Relaxed structures: V(110) on ThO2(110) (fluorite structure)

The metal film is strained to fit the substrate, and the learned potential PET-MAD placed it. DFT then relaxed the substrate's upper half and the film's two nearest planes, with the rest of the film rigid.

The strained film alone (56 V atoms), relaxed in r2SCAN+rVV10:
56
Lattice="7.901 5.5869 0 -7.901 5.5869 0 0 0 27.5175" pbc="T T F"
V 0.81 2.352 15.717
V -1.993 2.837 15.703
V 5.336 4.042 15.711
V 2.508 4.395 15.711
V -0.316 4.765 15.707
V -3.128 5.243 15.704
V -5.955 5.568 15.708
V 7.021 5.986 15.71
V 4.203 6.436 15.712
V 1.363 6.758 15.707
V -1.438 7.206 15.703
V -4.255 7.623 15.721
V 3.072 8.81 15.718
V 0.237 9.147 15.717
V 2.23 2.194 17.672
V -0.586 2.592 17.68
V -3.407 3.016 17.665
V 3.921 4.212 17.666
V 1.097 4.583 17.672
V -1.72 5 17.668
V -4.537 5.399 17.667
V -7.367 5.778 17.669
V 5.613 6.204 17.672
V 2.794 6.596 17.668
V -0.031 6.98 17.675
V -2.848 7.405 17.672
V 1.664 8.978 17.671
V -1.159 9.389 17.676
V 0.82 2.403 19.768
V -2.002 2.802 19.768
V 5.335 3.999 19.768
V 2.513 4.398 19.768
V -0.309 4.797 19.768
V -3.131 5.196 19.768
V -5.952 5.595 19.768
V 7.028 5.994 19.768
V 4.206 6.393 19.768
V 1.384 6.792 19.768
V -1.438 7.191 19.768
V -4.259 7.591 19.768
V 3.077 8.788 19.768
V 0.256 9.187 19.768
V 2.231 2.203 21.872
V -0.591 2.602 21.872
V -3.413 3.001 21.872
V 3.924 4.199 21.872
V 1.102 4.598 21.872
V -1.72 4.997 21.872
V -4.542 5.396 21.872
V -7.363 5.795 21.872
V 5.617 6.194 21.872
V 2.795 6.593 21.872
V -0.027 6.992 21.872
V -2.848 7.391 21.872
V 1.667 8.987 21.872
V -1.155 9.386 21.872

The substrate's slab alone (40 O and 20 Th atoms), relaxed in r2SCAN+rVV10:
60
Lattice="7.901 5.5869 0 -7.901 5.5869 0 0 0 27.5175" pbc="T T F"
O -5.926 4.272 5.5
O -1.975 4.272 5.5
O 1.975 4.272 5.5
O 5.926 4.272 5.5
O -5.926 6.902 5.5
O -1.975 6.902 5.5
O 1.975 6.902 5.5
O 5.926 6.902 5.5
Th 0.001 0.001 5.588
Th -3.95 5.587 5.588
Th 0.001 5.588 5.588
Th 3.951 5.588 5.588
Th -1.975 2.794 7.338
Th 1.976 2.794 7.338
Th -1.975 8.381 7.338
Th 1.976 8.381 7.338
O 0 1.381 7.403
O -3.95 4.206 7.403
O 0 4.206 7.403
O 3.951 4.206 7.403
O -3.95 6.968 7.403
O 0 6.968 7.403
O 3.951 6.968 7.403
O 0 9.793 7.403
Th 0 0 9.384
O -1.975 1.397 9.384
O 1.975 1.397 9.384
O -5.926 4.19 9.384
O -1.975 4.19 9.384
O 1.975 4.19 9.384
O 5.926 4.19 9.384
Th -3.95 5.587 9.384
Th 0 5.587 9.384
Th 3.95 5.587 9.384
O -1.975 6.984 9.384
O 1.975 6.984 9.384
O 0 1.381 11.366
Th -1.974 2.794 11.431
Th 1.976 2.794 11.431
O -3.95 4.206 11.367
O 0 4.206 11.367
O 3.951 4.206 11.367
O -3.95 6.968 11.366
O 0.001 6.968 11.366
O 3.951 6.968 11.366
Th -1.974 8.381 11.431
Th 1.976 8.381 11.431
O 0 9.793 11.367
Th 0.001 0.001 13.182
Th -3.949 5.588 13.182
Th 0.001 5.588 13.182
Th 3.952 5.588 13.182
O -5.926 4.273 13.27
O -1.975 4.273 13.27
O 1.975 4.273 13.27
O 5.926 4.273 13.27
O -5.926 6.904 13.27
O -1.975 6.904 13.27
O 1.975 6.904 13.27
O 5.926 6.904 13.27

The strained film alone (56 V atoms), relaxed in r2SCAN+rVV10:
56
Lattice="7.901 5.5869 0 -7.901 5.5869 0 0 0 27.5175" pbc="T T F"
V 0.474 2.514 15.712
V -2.348 2.913 15.712
V 4.989 4.111 15.712
V 2.167 4.51 15.712
V -0.655 4.909 15.712
V -3.476 5.308 15.712
V -6.298 5.707 15.712
V 6.682 6.106 15.712
V 3.86 6.505 15.712
V 1.038 6.904 15.712
V -1.783 7.303 15.712
V -4.605 7.702 15.712
V 2.732 8.899 15.712
V -0.09 9.298 15.712
V 0.192 0.32 17.669
V 1.885 2.315 17.669
V -0.937 2.715 17.669
V -3.759 3.114 17.669
V 3.578 4.311 17.669
V 0.756 4.71 17.669
V -2.066 5.109 17.669
V -4.887 5.508 17.669
V 5.271 6.306 17.669
V 2.449 6.705 17.669
V -0.372 7.104 17.669
V -3.194 7.503 17.669
V 1.321 9.099 17.669
V -1.501 9.498 17.669
V 0.475 2.516 19.758
V -2.346 2.915 19.758
V 4.99 4.112 19.758
V 2.168 4.511 19.758
V -0.653 4.91 19.758
V -3.475 5.309 19.758
V -6.297 5.708 19.758
V 6.683 6.108 19.758
V 3.861 6.507 19.758
V 1.04 6.906 19.758
V -1.782 7.305 19.758
V -4.604 7.704 19.758
V 2.733 8.901 19.758
V -0.089 9.3 19.758
V 0.193 0.321 21.862
V 1.886 2.317 21.862
V -0.936 2.716 21.862
V -3.757 3.115 21.862
V 3.579 4.312 21.862
V 0.757 4.711 21.862
V -2.064 5.11 21.862
V -4.886 5.509 21.862
V 5.272 6.307 21.862
V 2.451 6.706 21.862
V -0.371 7.105 21.862
V -3.193 7.504 21.862
V 1.322 9.101 21.862
V -1.5 9.5 21.862
